Relaxed surfaces of NaPd3O4 (Pmmm)

Miller indices refer to the conventional cell with roughly a = 3.0 Å, b = 5.3 Å, c = 6.0 Å. A slab's termination, or an adsorbate's site, needn't be the most stable one. Unless it was free, the lattice is the bulk crystal's, which may come from another functional.

A (001) slab with O added as an adsorbate (4 Na, 17 O and 12 Pd atoms), relaxed in RPBE with the first 23 atoms held:
33
Lattice="6.0536 0 0 3.0268 5.5274 0 0 0 27.1554" pbc="T T F"
Na 3.027 2.764 6.564
O 1.542 1.358 7.758
O 4.511 1.358 7.758
O 4.511 4.17 7.758
O 7.596 4.17 7.758
Pd 6.054 0.029 7.885
Pd 6.054 5.498 7.885
Pd 1.517 2.764 9.256
Pd 4.537 2.764 9.256
Pd 3.027 0.001 10.7
Pd 3.027 5.527 10.7
O 1.511 1.378 10.775
O 4.542 1.378 10.775
O 4.542 4.149 10.775
O 7.565 4.149 10.775
Na 3.027 2.764 12.327
Na 6.054 2.764 12.329
O 1.516 1.378 13.88
O 4.538 1.378 13.88
O 4.538 4.149 13.88
O 7.569 4.149 13.88
Pd 0 0.001 13.955
Pd 6.054 5.527 13.955
Pd 4.539 2.766 15.386
Pd 7.56 2.766 15.386
Pd 9.073 5.516 16.718
Pd 3.018 0.036 16.825
O 4.534 4.173 16.836
O 7.557 4.174 16.835
O 1.463 1.37 16.873
O 4.575 1.37 16.873
Na 6.047 2.951 18.423
O 6.045 5.323 18.736

A (001) slab with O added as an adsorbate (4 Na, 17 O and 12 Pd atoms), relaxed in RPBE with the first 23 atoms held:
33
Lattice="6.0536 0 0 3.0268 5.5274 0 0 0 27.1554" pbc="T T F"
Na 3.027 2.764 6.564
O 1.542 1.358 7.758
O 4.511 1.358 7.758
O 4.511 4.17 7.758
O 7.596 4.17 7.758
Pd 6.054 0.029 7.885
Pd 6.054 5.498 7.885
Pd 1.517 2.764 9.256
Pd 4.537 2.764 9.256
Pd 3.027 0.001 10.7
Pd 3.027 5.527 10.7
O 1.511 1.378 10.775
O 4.542 1.378 10.775
O 4.542 4.149 10.775
O 7.565 4.149 10.775
Na 3.027 2.764 12.327
Na 6.054 2.764 12.329
O 1.516 1.378 13.88
O 4.538 1.378 13.88
O 4.538 4.149 13.88
O 7.569 4.149 13.88
Pd 0 0.001 13.955
Pd 6.054 5.527 13.955
Pd 4.536 2.724 15.406
Pd 7.558 2.773 15.389
Pd 3.022 0.042 16.769
Pd 6.022 0.008 16.76
O 1.483 1.371 16.869
O 4.547 1.354 16.867
O 7.532 4.182 16.877
O 4.532 4.183 16.972
O 4.537 3.834 18.35
Na 6.559 2.727 18.425

A (001) slab (4 Na, 16 O and 12 Pd atoms), relaxed in RPBE with the first 23 atoms held:
32
Lattice="6.0536 0 0 3.0268 5.5274 0 0 0 27.1554" pbc="T T F"
Na 3.027 2.764 6.564
O 1.542 1.358 7.758
O 4.511 1.358 7.758
O 4.511 4.17 7.758
O 7.596 4.17 7.758
Pd 6.054 0.029 7.885
Pd 6.054 5.498 7.885
Pd 1.517 2.764 9.256
Pd 4.537 2.764 9.256
Pd 3.027 0.001 10.7
Pd 3.027 5.527 10.7
O 1.511 1.378 10.775
O 4.542 1.378 10.775
O 4.542 4.149 10.775
O 7.565 4.149 10.775
Na 3.027 2.764 12.327
Na 6.054 2.764 12.329
O 1.516 1.378 13.88
O 4.538 1.378 13.88
O 4.538 4.149 13.88
O 7.569 4.149 13.88
Pd 0 0.001 13.955
Pd 6.054 5.527 13.955
Pd 4.536 2.762 15.398
Pd 7.559 2.762 15.398
Pd 3.015 0.026 16.76
Pd 3.015 5.496 16.762
O 1.474 1.354 16.893
O 4.557 1.354 16.893
O 4.556 4.169 16.894
O 7.528 4.169 16.894
Na 6.043 2.759 18.084

A (001) slab with Cl added as an adsorbate (1 Cl, 4 Na, 16 O and 12 Pd atoms), relaxed in RPBE with the first 23 atoms held:
33
Lattice="6.0536 0 0 3.0268 5.5274 0 0 0 27.1554" pbc="T T F"
Na 3.027 2.764 6.564
O 1.542 1.358 7.758
O 4.511 1.358 7.758
O 4.511 4.17 7.758
O 7.596 4.17 7.758
Pd 6.054 0.029 7.885
Pd 6.054 5.498 7.885
Pd 1.517 2.764 9.256
Pd 4.537 2.764 9.256
Pd 3.027 0.001 10.7
Pd 3.027 5.527 10.7
O 1.511 1.378 10.775
O 4.542 1.378 10.775
O 4.542 4.149 10.775
O 7.565 4.149 10.775
Na 3.027 2.764 12.327
Na 6.054 2.764 12.329
O 1.516 1.378 13.88
O 4.538 1.378 13.88
O 4.538 4.149 13.88
O 7.569 4.149 13.88
Pd 0 0.001 13.955
Pd 6.054 5.527 13.955
Pd 4.549 2.763 15.381
Pd 7.559 2.763 15.381
Pd 3.027 0.025 16.706
O 1.502 1.361 16.835
O 4.552 1.361 16.835
O 4.59 4.163 16.846
O 7.519 4.163 16.846
Pd 3.027 5.499 16.772
Na 6.059 2.723 18.395
Cl 6.053 0.052 19.259
